Relaxed point defects in PBe2Al3N6 (P31m)

Each is one defect in a periodic cell, named by the atoms that it adds and removes. Nearby atoms may have rearranged, and its site needn't be the most stable one. Unless it was free, the lattice is the bulk crystal's, which may come from another functional.

One interstitial Co atom (Al24Be16CoN48P8, charge +3), loosely relaxed in r2SCAN:
97
Lattice="0 0 9.5472 5.18 8.9721 0 -5.18 8.9721 0" pbc="T T T"
Be 0.004 3.008 0.044
Be 0.025 5.957 0.036
Be 2.609 7.443 0.048
Be -2.624 7.487 0.036
Be -2.628 10.467 0.048
Be 0.013 14.967 0.044
Be 2.601 10.451 0.064
Be -0.019 11.965 0.064
N -2.587 4.491 1.64
N -0.009 8.956 1.604
N 5.175 8.967 1.611
N -2.592 13.451 1.611
N 0.003 2.99 1.726
N 0.007 5.959 1.716
N -2.614 7.471 1.716
N 2.585 7.465 1.739
N -2.597 10.458 1.74
N -0.003 14.957 1.726
N 2.592 10.456 1.762
N -0.009 11.96 1.764
Al -0.901 7.413 2.239
Al -0.858 1.514 2.288
Al -0.832 4.476 2.318
Al 1.711 5.992 2.316
Al 4.299 7.454 2.316
Al -3.437 8.964 2.316
Al 1.74 8.957 2.287
Al -0.882 10.472 2.286
Al -3.466 11.936 2.315
Al 1.714 11.936 2.28
Al -0.85 13.473 2.287
Al 1.702 14.976 2.318
N -0.718 1.404 4.198
N -1.01 4.452 4.224
N 1.774 5.853 4.222
N -0.898 7.424 4.18
N 4.378 7.615 4.217
N 1.459 8.872 4.19
N -3.588 8.951 4.221
N -0.812 10.193 4.191
N -3.368 12.086 4.217
N 1.797 12.064 4.24
N -1.016 13.536 4.198
N 1.767 14.808 4.224
P -0.135 8.74 4.622
P 2.574 4.497 4.72
P -5.163 8.964 4.719
Be 0.074 3.014 4.811
P -2.561 4.537 4.755
Be -0.003 5.919 4.807
Be -2.644 7.445 4.806
Be 2.601 7.437 4.82
Be -2.634 10.46 4.821
Be 3.001 10.761 4.819
Be 0.026 12.442 4.816
Be -0.015 15.026 4.811
Co 0.908 10.539 5.27
N 0.031 9.026 6.316
N -2.579 4.507 6.414
N 5.166 8.976 6.391
N 2.54 10.507 6.441
N 0.058 11.937 6.441
N -2.581 13.448 6.391
N -0.019 2.995 6.503
N 0.01 5.997 6.498
N -2.581 7.493 6.499
N 2.607 7.467 6.5
N -2.607 10.478 6.5
N 0.013 14.94 6.503
Al -0.857 1.515 7.116
Al 1.695 2.972 7.111
Al -0.815 4.504 7.124
Al -3.462 6.033 7.124
Al 1.723 5.998 7.105
Al -0.89 7.429 7.132
Al 1.793 8.919 7.144
Al -3.438 8.977 7.104
Al -0.943 10.497 7.145
Al -0.849 13.474 7.115
Al -0.864 16.413 7.11
Al 1.758 12.018 7.215
N 1.779 3.102 8.993
N -1.002 4.489 9
N -3.382 5.863 9
N 1.808 5.851 8.987
N -0.787 7.609 8.984
N -3.607 8.978 8.986
N 1.593 8.989 8.991
N 4.346 10.329 8.983
N -0.783 10.36 8.992
N 1.798 12.088 9.042
N -0.998 13.415 8.983
N -0.794 16.551 8.992
P -2.579 4.507 9.516
P 0.002 8.976 9.483
P 5.169 8.959 9.488
P -2.595 13.441 9.487

One interstitial Co atom (Al24Be16CoN48P8, charge +1, atomic moments summing to 1.9 μB), loosely relaxed in r2SCAN:
97
Lattice="0 0 9.5472 5.18 8.9721 0 -5.18 8.9721 0" pbc="T T T"
Be 0.02 3.018 0.035
Be 0.012 5.969 0.03
Be 2.607 7.401 0.038
Be -2.604 7.479 0.03
Be -2.66 10.442 0.038
Be 0.018 14.983 0.035
Be 2.872 10.234 0.161
Be -0.342 12.086 0.16
N -2.581 4.498 1.569
N 2.579 4.485 1.613
N -0.019 8.936 1.613
N -5.172 8.96 1.614
N 0 2.982 1.717
N 0.006 5.982 1.726
N -2.59 7.48 1.726
N 2.597 7.464 1.722
N -2.601 10.465 1.722
N -0.004 14.947 1.716
N 2.613 10.434 1.757
N -0.037 11.964 1.756
Al -0.845 1.513 2.349
Al 1.708 2.967 2.327
Al -0.83 4.483 2.299
Al 1.708 6.002 2.33
Al -0.893 7.422 2.345
Al 1.742 8.94 2.332
Al -3.424 8.964 2.33
Al -0.896 10.463 2.332
Al 1.72 11.948 2.275
Al -0.855 13.481 2.348
Al 1.709 14.979 2.299
Al -0.872 16.419 2.327
N -0.784 1.37 4.217
N 1.792 3.114 4.214
N -0.985 4.493 4.179
N -3.384 5.877 4.179
N 1.799 5.86 4.214
N -0.799 7.586 4.215
N -3.593 8.972 4.213
N 1.583 8.955 4.204
N -0.803 10.333 4.205
N 1.807 12.099 4.179
N -1.01 13.463 4.216
N -0.787 16.566 4.214
P -2.571 4.516 4.656
P 2.586 4.487 4.716
P -5.174 8.967 4.716
P -0.005 8.959 4.694
Be 0.001 2.993 4.806
Be 0.009 5.98 4.797
Be -2.593 7.482 4.796
Be 2.601 7.456 4.801
Be 2.615 10.445 4.765
Be -2.611 10.465 4.801
Be -0.03 11.97 4.765
Be 0.004 14.954 4.806
N -2.56 4.535 6.319
N -0.005 8.961 6.369
N 2.601 10.448 6.444
N -0.02 11.961 6.444
N -2.592 13.453 6.39
N -0.002 17.938 6.391
N -0.012 2.99 6.503
N 0.01 5.983 6.482
N -2.591 7.485 6.481
N 2.608 7.456 6.491
N -2.614 10.471 6.491
N 0.008 14.941 6.503
Al 1.742 11.986 6.89
Al 1.757 8.946 7.022
Al -0.899 10.479 7.022
Al 1.7 2.97 7.087
Al -0.83 4.497 7.079
Al -3.458 6.014 7.078
Al 1.713 6 7.082
Al -0.885 7.437 7.069
Al -3.428 8.968 7.081
Al 4.297 10.485 7.082
Al -0.836 13.449 7.082
Al -0.865 16.413 7.087
N 1.938 12.331 8.761
Co 1.066 10.813 8.874
N 1.765 3.113 8.987
N -0.933 4.564 8.983
N 1.79 5.87 8.982
N -3.349 5.959 8.983
N -0.837 7.519 8.981
N 1.528 8.858 8.96
N -3.579 8.97 8.981
N -0.861 10.239 8.96
N 4.405 10.297 8.985
N -1.053 13.447 8.984
N -0.775 16.542 8.987
P -2.519 4.608 9.447
P 2.543 4.494 9.489
P -0.073 8.844 9.505
P -5.147 8.934 9.489

One interstitial Co atom (Al24Be16CoN48P8, charge -1), loosely relaxed in r2SCAN:
97
Lattice="0 0 9.5472 5.18 8.9721 0 -5.18 8.9721 0" pbc="T T T"
Be 0.044 2.991 0.023
Be -0.055 5.933 0.023
Be -2.61 7.439 0.031
Be 2.5 7.41 0.021
Be -2.58 10.377 0.018
Be -0.015 15.018 0.019
Be 2.993 10.433 0.099
Be 0.026 12.337 0.074
N -2.598 4.502 1.599
N 2.58 4.479 1.607
N -0.041 8.903 1.613
N -5.164 8.953 1.609
N 0.006 2.984 1.718
N -0.009 5.95 1.728
N -2.608 7.46 1.747
N 2.587 7.452 1.716
N 2.648 10.448 1.729
N -2.603 10.456 1.717
N -0.013 11.988 1.718
N -0.012 14.952 1.718
Al -0.825 1.503 2.344
Al -0.85 4.467 2.318
Al 1.698 5.994 2.321
Al -0.902 7.404 2.34
Al 4.295 7.451 2.317
Al -3.415 8.959 2.333
Al 1.734 8.951 2.267
Al -0.876 10.471 2.258
Al -3.461 11.932 2.315
Al 1.722 11.935 2.276
Al -0.858 13.472 2.333
Al 1.695 14.969 2.335
N -0.742 1.37 4.197
N 1.8 3.117 4.203
N -1.012 4.467 4.206
N 1.781 5.865 4.208
N -0.806 7.562 4.205
N -3.575 8.957 4.214
N 1.573 8.953 4.155
N -0.798 10.321 4.155
N 1.793 12.069 4.157
N -1.024 13.48 4.2
N 1.784 14.814 4.215
N -0.786 16.573 4.205
P 2.576 4.498 4.711
P -0.007 8.95 4.683
P -5.155 8.964 4.71
Be 2.613 10.464 4.735
P 2.576 13.431 4.702
Be 0.016 2.986 4.809
Be -0.014 5.977 4.809
Be -2.58 7.46 4.808
Be 2.571 7.508 4.81
Be -2.55 10.46 4.808
Be -0.023 11.955 4.762
Be -0.005 14.955 4.811
N -0.012 8.936 6.335
N 2.581 4.508 6.383
N -5.152 8.969 6.383
N 2.656 10.467 6.365
N -0.046 11.981 6.407
N 2.564 13.42 6.37
N 0.022 2.987 6.496
N -0.014 5.961 6.493
N -2.592 7.457 6.485
N 2.575 7.52 6.493
N -2.552 10.467 6.487
N -0.011 14.964 6.498
Al -0.87 1.515 7.064
Al -0.861 4.462 7.074
Al 1.698 6.039 7.086
Al -0.886 7.431 7.096
Al 4.288 7.469 7.076
Al -3.387 8.971 7.086
Al 1.724 9.065 7.119
Al -0.8 10.47 7.116
Al 1.65 11.835 7.091
Al -3.44 11.932 7.075
Al -0.836 13.457 7.068
Al 1.706 14.959 7.088
N 1.411 8.604 8.931
N -0.991 10.06 8.934
N 1.536 12.441 8.904
N -0.669 1.369 8.976
N 1.791 3.102 8.972
N -1.046 4.457 8.968
N 1.754 5.832 8.979
N -3.382 5.983 8.996
N -0.914 7.405 9.018
N 4.388 7.602 8.974
N -3.569 8.935 8.981
Co 1.175 10.573 8.985
N -1.048 13.513 8.971
P 2.553 4.481 9.476
P -2.633 4.586 9.464
P -0.123 8.777 9.48
P -5.128 8.935 9.479

One interstitial Co atom (Al24Be16CoN48P8, charge -3), loosely relaxed in r2SCAN:
97
Lattice="0 0 9.5472 5.18 8.9721 0 -5.18 8.9721 0" pbc="T T T"
Be 0.069 3 0.023
Be -0.088 5.913 0.014
Be -2.597 7.446 0.016
Be 2.928 10.367 0.019
Be -2.545 10.521 0.018
Be 0.02 15.007 0.008
Be 2.138 7.58 0.083
P 0.204 8.352 0.056
Be -0.366 12.085 0.07
N 2.561 4.511 1.597
N -5.145 8.967 1.594
N 2.579 13.434 1.583
N 0 2.991 1.735
N -0.044 5.942 1.746
N -2.62 7.447 1.739
N -0.072 8.88 1.724
N 2.62 10.446 1.744
N -2.629 10.475 1.75
N -0.042 11.997 1.738
N -0.014 14.954 1.721
N 2.567 7.463 1.752
Al -0.893 10.458 2.232
Al -0.844 1.5 2.308
Al 1.708 2.98 2.316
Al -0.868 4.452 2.323
Al 1.673 6.006 2.323
Al 4.293 7.469 2.263
Al -3.419 8.961 2.326
Al 1.717 8.96 2.316
Al 1.694 11.921 2.253
Al -0.875 13.487 2.323
Al 1.692 14.945 2.299
Al -0.929 7.394 2.386
N 1.773 12.08 4.147
N -0.752 1.37 4.18
N 1.784 3.112 4.204
N -1.032 4.465 4.207
N 1.751 5.849 4.207
N -0.836 7.554 4.241
N 4.38 7.605 4.177
N -3.587 8.943 4.21
N 1.562 8.959 4.196
N -0.81 10.333 4.17
N -1.048 13.486 4.194
N 1.774 14.813 4.192
P 2.556 4.489 4.708
P -5.174 8.962 4.704
P -0.029 8.956 4.698
Be 2.593 10.479 4.74
P 2.558 13.436 4.696
Be -0.002 2.959 4.813
Be -0.033 5.969 4.814
Be -2.617 7.461 4.813
Be 2.564 7.497 4.797
Be -2.555 10.453 4.807
Be -0.018 11.95 4.77
Be -0.042 14.965 4.8
N -0.031 8.942 6.348
N 2.566 4.487 6.378
N -5.175 8.972 6.372
N 2.638 10.498 6.353
N -0.015 12 6.421
N 2.563 13.441 6.364
N 0.005 2.97 6.49
N -0.031 5.96 6.488
N -2.631 7.452 6.487
N 2.568 7.477 6.453
N -2.566 10.458 6.473
N -0.043 14.966 6.473
Al -0.854 4.454 7.083
Al 1.688 6.025 7.071
Al -0.915 7.44 7.086
Al 4.27 7.481 7.133
Al -3.404 8.977 7.101
Al 1.78 9.049 7.107
Al 4.285 10.468 7.116
Al -3.457 11.916 7.104
Al 1.683 11.859 7.063
Al -0.855 13.461 7.082
Al 1.667 14.955 7.089
Al -0.826 10.514 7.181
N 2.42 9.055 8.809
N 1.939 12.024 8.913
N -0.452 16.545 8.919
N -0.544 1.443 8.992
N 1.732 3.194 8.978
N -0.983 4.456 8.979
N 1.715 5.869 8.952
N -1.008 7.364 8.971
N -3.442 9.019 9.003
Co 0.77 10.182 8.972
N -1.068 10.823 8.967
N -1.053 13.599 8.977
N 1.779 14.762 8.966
P 2.601 13.405 9.44
P 2.535 4.549 9.454
P -5.028 8.971 9.452

One interstitial Co atom (Al24Be16CoN48P8, charge -2, atomic moments summing to 1 μB), loosely relaxed in r2SCAN:
97
Lattice="0 0 9.5472 5.18 8.9721 0 -5.18 8.9721 0" pbc="T T T"
Be 0.071 2.989 0.018
Be -0.093 5.891 0.018
Be -2.586 7.465 0.025
Be -2.534 10.496 0.011
Be 0.024 15.015 0.005
Be 2.107 7.573 0.094
Be -0.411 12.116 0.064
P 0.186 8.334 0.152
N 2.557 4.508 1.595
N -5.147 8.967 1.59
N 2.574 13.43 1.576
N -0.003 2.983 1.725
N -0.047 5.946 1.75
N -2.618 7.447 1.743
N 2.61 10.434 1.725
N -2.616 10.473 1.742
N -0.051 11.981 1.719
N -0.019 14.948 1.712
N 2.565 7.468 1.751
N -0.084 8.872 1.78
Al 1.692 11.92 2.243
Al -0.853 1.498 2.305
Al 1.706 2.975 2.31
Al -0.869 4.447 2.315
Al 1.673 6.004 2.326
Al 4.295 7.465 2.261
Al -3.42 8.962 2.323
Al 1.724 8.956 2.349
Al -0.9 10.46 2.285
Al -0.875 13.482 2.319
Al 1.686 14.943 2.292
Al -0.943 7.377 2.431
N 1.775 12.088 4.144
N -0.765 1.37 4.178
N 1.781 3.114 4.2
N -1.025 4.47 4.2
N 1.758 5.849 4.209
N 4.385 7.604 4.174
N -3.588 8.951 4.208
N 1.567 8.96 4.222
N -0.808 10.332 4.197
N -1.037 13.477 4.191
N 1.78 14.824 4.185
N -0.826 7.564 4.278
P 2.565 4.486 4.703
P -5.176 8.966 4.698
P -0.02 8.962 4.728
Be 2.602 10.491 4.741
P 2.567 13.45 4.685
Be 0 2.975 4.802
Be -0.022 5.977 4.822
Be -2.617 7.469 4.823
Be 2.585 7.475 4.789
Be -2.58 10.454 4.799
Be -0.002 11.965 4.772
Be -0.029 14.964 4.792
N 2.571 4.481 6.375
N 2.596 7.454 6.444
N -5.179 8.971 6.368
N -0.011 8.962 6.397
N 2.634 10.513 6.363
N 0.002 12 6.427
N 2.574 13.456 6.353
N 0.001 2.982 6.482
N -0.02 5.971 6.495
N -2.624 7.462 6.496
N -2.592 10.465 6.462
N -0.026 14.958 6.465
Al 1.827 9.018 7.033
Al 1.708 11.906 7.044
Al -0.85 4.467 7.081
Al 1.698 6.017 7.071
Al -0.91 7.443 7.099
Al 4.295 7.466 7.119
Al -3.413 8.978 7.097
Al -0.869 10.538 7.114
Al 4.297 10.478 7.094
Al -3.468 11.926 7.1
Al -0.851 13.464 7.075
Al 1.678 14.961 7.09
N 2.315 9.063 8.775
N -1.028 10.78 8.922
N 1.929 12.027 8.895
N -0.458 16.548 8.913
N -0.568 1.417 8.979
N 1.736 3.182 8.979
N -0.984 4.46 8.977
N 1.697 5.872 8.956
N -0.996 7.392 8.985
N -3.439 9.022 9.002
Co 0.75 10.172 9.042
N -1.072 13.582 8.972
N 1.774 14.761 8.965
P 2.599 13.407 9.436
P 2.519 4.552 9.458
P -5.023 8.962 9.454
Be 2.968 10.34 9.545

One interstitial Co atom (Al24Be16CoN48P8, atomic moments summing to 1 μB), loosely relaxed in r2SCAN:
97
Lattice="0 0 9.5472 5.18 8.9721 0 -5.18 8.9721 0" pbc="T T T"
Be -0.011 2.983 0.027
Be -0.015 5.926 0.026
Be 2.576 7.395 0.039
Be -2.595 7.462 0.031
Be -2.595 10.407 0.019
Be -0.006 15.038 0.026
Be 2.798 10.151 0.128
Be 0.029 12.443 0.139
N -2.589 4.496 1.589
N 2.582 4.474 1.608
N -0.021 8.906 1.608
N -5.169 8.951 1.608
N -0.004 2.97 1.713
N -0.002 5.95 1.729
N 2.595 7.442 1.728
N -2.594 7.469 1.732
N 2.612 10.411 1.748
N -2.592 10.458 1.712
N -0.002 12.005 1.729
N -0.004 14.951 1.718
Al -0.849 1.496 2.336
Al -0.84 4.463 2.313
Al 1.703 5.983 2.328
Al -0.895 7.405 2.339
Al 1.735 8.922 2.321
Al -3.414 8.963 2.325
Al -0.868 10.477 2.259
Al -3.468 11.926 2.311
Al 1.735 11.926 2.283
Al 1.706 14.973 2.322
Al -0.876 16.418 2.33
Al -0.86 13.482 2.351
N -0.767 1.365 4.204
N 1.794 3.112 4.202
N -1 4.471 4.197
N 1.786 5.858 4.214
N -0.802 7.567 4.204
N 1.583 8.943 4.192
N -3.585 8.96 4.209
N -0.79 10.322 4.158
N 1.806 12.074 4.172
N -1.02 13.474 4.208
N 1.791 14.823 4.2
N -0.789 16.564 4.215
P 2.578 4.488 4.713
P -0.007 8.947 4.683
P -5.166 8.963 4.712
P 2.592 13.45 4.688
Be 0.008 2.979 4.806
Be -0.004 5.968 4.801
Be -2.586 7.468 4.802
Be 2.58 7.478 4.815
Be -2.58 10.461 4.797
Be 2.609 10.451 4.762
Be -0.034 11.947 4.753
Be 0.001 14.953 4.811
N -0.013 8.93 6.343
N 2.576 4.492 6.385
N -5.166 8.961 6.385
N 2.628 10.464 6.425
N -0.056 11.972 6.411
N 2.581 13.448 6.355
N 0.01 2.977 6.501
N -0.005 5.957 6.485
N -2.592 7.469 6.485
N 2.578 7.495 6.505
N -2.573 10.465 6.479
N -0.001 14.954 6.499
Al 1.666 11.913 6.996
Al -0.849 4.465 7.069
Al 1.701 6.014 7.086
Al -0.885 7.421 7.08
Al 4.295 7.452 7.082
Al -3.406 8.971 7.081
Al 1.722 9.017 7.078
Al -0.838 10.456 7.072
Al 4.307 10.476 7.072
Al -3.454 11.928 7.081
Al -0.844 13.457 7.065
Al 1.714 14.972 7.085
N -0.949 10.051 8.914
Co 0.988 10.75 8.897
N 1.622 12.442 8.854
N -1.016 4.466 8.968
N 1.763 5.841 8.983
N -3.356 5.993 8.994
N -0.821 7.416 8.998
N 1.534 8.778 8.983
N -3.591 8.96 8.976
N 4.382 10.292 8.981
N -3.386 12.075 8.977
N -1.037 13.525 8.97
N -0.79 16.55 8.985
P 2.561 4.485 9.48
P -2.591 4.604 9.462
P -0.08 8.785 9.488
P -5.154 8.936 9.48

One interstitial Co atom (Al24Be16CoN48P8, charge +2, atomic moments summing to 1 μB), loosely relaxed in r2SCAN:
97
Lattice="0 0 9.5472 5.18 8.9721 0 -5.18 8.9721 0" pbc="T T T"
Be 0.001 3.006 0.043
Be 0.018 5.968 0.039
Be -2.611 7.485 0.039
Be 2.603 7.453 0.043
Be -2.617 10.467 0.043
Be 0.012 14.963 0.043
Be 2.591 10.444 0.062
Be -0.019 11.952 0.062
N -2.582 4.5 1.632
N -0.01 8.955 1.606
N 5.174 8.969 1.611
N -2.59 13.451 1.611
N 0.003 2.991 1.728
N 0.012 5.964 1.718
N -2.611 7.478 1.717
N 2.587 7.469 1.733
N -2.595 10.461 1.734
N -0.001 14.956 1.728
N 2.583 10.455 1.766
N -0.006 11.951 1.767
Al -0.865 1.516 2.291
Al -0.826 4.484 2.32
Al 1.715 5.996 2.318
Al -0.899 7.416 2.263
Al 4.298 7.456 2.317
Al -3.436 8.969 2.318
Al 1.733 8.952 2.311
Al -0.883 10.463 2.311
Al -3.463 11.936 2.317
Al 1.722 11.952 2.288
Al -0.845 13.467 2.291
Al 1.705 14.985 2.32
N -0.726 1.416 4.199
N -0.978 4.489 4.225
N -3.396 5.881 4.225
N 1.784 5.854 4.221
N -0.901 7.415 4.192
N 4.376 7.622 4.215
N 1.448 8.833 4.195
N -3.593 8.959 4.221
N -0.842 10.159 4.196
N -3.359 12.087 4.216
N 1.844 12.158 4.196
N -1.002 13.536 4.199
P 2.586 4.498 4.716
P -2.545 4.563 4.727
P -0.139 8.731 4.674
P -5.168 8.975 4.715
Be 0.077 3.022 4.812
Be -0.004 5.92 4.812
Be -2.641 7.443 4.812
Be 2.583 7.452 4.82
Be -2.61 10.45 4.82
Be 2.977 10.796 4.818
Be 0.081 12.453 4.818
Be -0.01 15.034 4.812
Co 0.912 10.549 5.215
N -2.575 4.512 6.4
N -0.032 8.916 6.375
N 5.165 8.976 6.388
N 2.549 10.505 6.445
N 0.052 11.946 6.446
N -2.58 13.447 6.388
N -0.014 2.984 6.504
N 0.008 5.975 6.509
N -2.6 7.48 6.509
N 2.602 7.468 6.502
N -2.604 10.474 6.502
N 0.001 14.938 6.504
Al -0.871 1.509 7.114
Al 1.702 2.967 7.108
Al -0.818 4.49 7.119
Al -3.473 6.023 7.119
Al 1.719 5.998 7.102
Al -0.902 7.41 7.141
Al 1.754 8.923 7.115
Al -3.436 8.974 7.102
Al -0.92 10.466 7.115
Al -0.848 13.459 7.114
Al -0.871 16.416 7.107
Al 1.754 12.011 7.192
N 1.781 3.106 8.993
N -1.003 4.485 8.997
N 1.808 5.853 8.986
N -0.797 7.593 9.001
N -3.605 8.979 8.985
N 1.587 8.982 8.982
N 4.348 10.331 8.988
N -0.786 10.351 8.983
N 1.798 12.089 9.032
N -0.997 13.418 8.988
N 1.795 14.833 8.997
N -0.791 16.554 8.992
P -2.579 4.505 9.511
P -0.002 8.968 9.484
P 5.173 8.963 9.486
P -2.594 13.447 9.486
